Relaxed crystal structures

Nb5BeSi2 (I4/mcm), relaxed in r2SCAN:
{"group": "I4/mcm", "cell": {"a": 6.588, "c": 11.67}, "sites": [["Nb", "4c", 0, 0, 0], ["Nb", "16l", 0.1667, 0.6667, 0.1518], ["Be", "4a", 0, 0, 0.25], ["Si", "8h", 0.3714, 0.8714, 0]]}

W5Si3 (I4/mcm), relaxed in r2SCAN:
{"group": "I4/mcm", "cell": {"a": 6.157, "c": 12.226}, "sites": [["W", "4c", 0, 0, 0], ["W", "16l", 0.1679, 0.6679, 0.157], ["Si", "4a", 0, 0, 0.25], ["Si", "8h", 0.3656, 0.8656, 0]]}

Ta4ReSi3 (I4/mcm), relaxed in r2SCAN:
{"group": "I4/mcm", "cell": {"a": 6.351, "c": 12.117}, "sites": [["Re", "4c", 0, 0, 0], ["Ta", "16l", 0.1652, 0.6652, 0.1534], ["Si", "4a", 0, 0, 0.25], ["Si", "8h", 0.3671, 0.8671, 0]]}

V4ReSi3 (I4/mcm), relaxed in r2SCAN:
{"group": "I4/mcm", "cell": {"a": 6.18, "c": 11.036}, "sites": [["Re", "4c", 0, 0, 0], ["V", "16l", 0.1644, 0.6644, 0.1554], ["Si", "4a", 0, 0, 0.25], ["Si", "8h", 0.368, 0.868, 0]]}

Rh5SnSi2 (I4/mcm), relaxed in PBEsol:
{"group": "I4/mcm", "cell": {"a": 6.551, "c": 10.53}, "sites": [["Rh", "4c", 0, 0, 0], ["Rh", "16l", 0.1543, 0.6543, 0.1397], ["Sn", "4a", 0, 0, 0.25], ["Si", "8h", 0.3571, 0.8571, 0]]}

Ta4OsSi3 (I4/mcm), relaxed in r2SCAN:
{"group": "I4/mcm", "cell": {"a": 6.261, "c": 12.429}, "sites": [["Os", "4c", 0, 0, 0], ["Ta", "16l", 0.1662, 0.6662, 0.1544], ["Si", "4a", 0, 0, 0.25], ["Si", "8h", 0.3656, 0.8656, 0]]}

Ta5IrSi2 (I4/mcm), relaxed in r2SCAN:
{"group": "I4/mcm", "cell": {"a": 6.635, "c": 11.8}, "sites": [["Ta", "4c", 0, 0, 0], ["Ta", "16l", 0.1639, 0.6639, 0.148], ["Ir", "4a", 0, 0, 0.25], ["Si", "8h", 0.3701, 0.8701, 0]]}

TiW4Si3 (I4/mcm), relaxed in r2SCAN:
{"group": "I4/mcm", "cell": {"a": 6.372, "c": 11.326}, "sites": [["Ti", "4c", 0, 0, 0], ["W", "16l", 0.1603, 0.6603, 0.1486], ["Si", "4a", 0, 0, 0.25], ["Si", "8h", 0.3664, 0.8664, 0]]}

Ta4ReSi3 (I4/mcm), relaxed in PBEsol:
{"group": "I4/mcm", "cell": {"a": 6.331, "c": 12.082}, "sites": [["Re", "4c", 0, 0, 0], ["Ta", "16l", 0.165, 0.665, 0.1535], ["Si", "4a", 0, 0, 0.25], ["Si", "8h", 0.3666, 0.8666, 0]]}

Ta4IrSi3 (I4/mcm), relaxed in PBEsol:
{"group": "I4/mcm", "cell": {"a": 6.161, "c": 12.763}, "sites": [["Ir", "4c", 0, 0, 0], ["Ta", "16l", 0.1677, 0.6677, 0.155], ["Si", "4a", 0, 0, 0.25], ["Si", "8h", 0.3652, 0.8652, 0]]}

Ta4CrSi3 (I4/mcm), no spin, relaxed in r2SCAN:
{"group": "I4/mcm", "cell": {"a": 6.303, "c": 12.04}, "sites": [["Cr", "4c", 0, 0, 0], ["Ta", "16l", 0.1655, 0.6655, 0.1506], ["Si", "4a", 0, 0, 0.25], ["Si", "8h", 0.3649, 0.8649, 0]]}

Ta4ReSi2As (I4/mcm), relaxed in PBEsol:
{"group": "I4/mcm", "cell": {"a": 6.291, "c": 12.391}, "sites": [["Re", "4c", 0, 0, 0], ["Ta", "16l", 0.1646, 0.6646, 0.1522], ["As", "4a", 0, 0, 0.25], ["Si", "8h", 0.3658, 0.8658, 0]]}

Ta4OsBeSi2 (I4/mcm), relaxed in PBEsol:
{"group": "I4/mcm", "cell": {"a": 6.201, "c": 12.243}, "sites": [["Os", "4c", 0, 0, 0], ["Ta", "16l", 0.1648, 0.6648, 0.157], ["Be", "4a", 0, 0, 0.25], ["Si", "8h", 0.3657, 0.8657, 0]]}

Ta4WSi3 (I4/mcm), relaxed in r2SCAN:
{"group": "I4/mcm", "cell": {"a": 6.437, "c": 11.946}, "sites": [["W", "4c", 0, 0, 0], ["Ta", "16l", 0.165, 0.665, 0.1513], ["Si", "4a", 0, 0, 0.25], ["Si", "8h", 0.3686, 0.8686, 0]]}
